Relaxed crystal structures

CaPbTe2 (P4/mmm), relaxed in r2SCAN:
{"group": "P4/mmm", "cell": {"a": 4.573, "c": 6.472}, "sites": [["Ca", "1a", 0, 0, 0], ["Pb", "1d", 0.5, 0.5, 0.5], ["Te", "1b", 0, 0, 0.5], ["Te", "1c", 0.5, 0.5, 0]]}

CaPbTe2 (R-3m), relaxed in r2SCAN:
{"group": "R-3m", "cell": {"a": 4.569, "c": 22.548}, "sites": [["Ca", "3a", 0, 0, 0], ["Pb", "3b", 0, 0, 0.5], ["Te", "6c", 0, 0, 0.2526]]}

CaPbTe2 (I41/amd), relaxed in r2SCAN:
{"group": "I4_1/amd", "origin": 1, "cell": {"a": 6.468, "c": 12.957}, "sites": [["Ca", "4a", 0, 0, 0], ["Pb", "4b", 0, 0, 0.5], ["Te", "8e", 0, 0, 0.2468]]}

PbDy2Te4 (P2/m), relaxed in r2SCAN:
{"group": "P2/m", "cell": {"a": 7.562, "b": 4.413, "c": 7.903, "beta": 107.68}, "sites": [["Pb", "1a", 0, 0, 0], ["Dy", "1f", 0, 0.5, 0.5], ["Dy", "1g", 0.5, 0, 0.5], ["Te", "2m", 0.2441, 0, 0.7304], ["Te", "2n", 0.2621, 0.5, 0.2621]]}
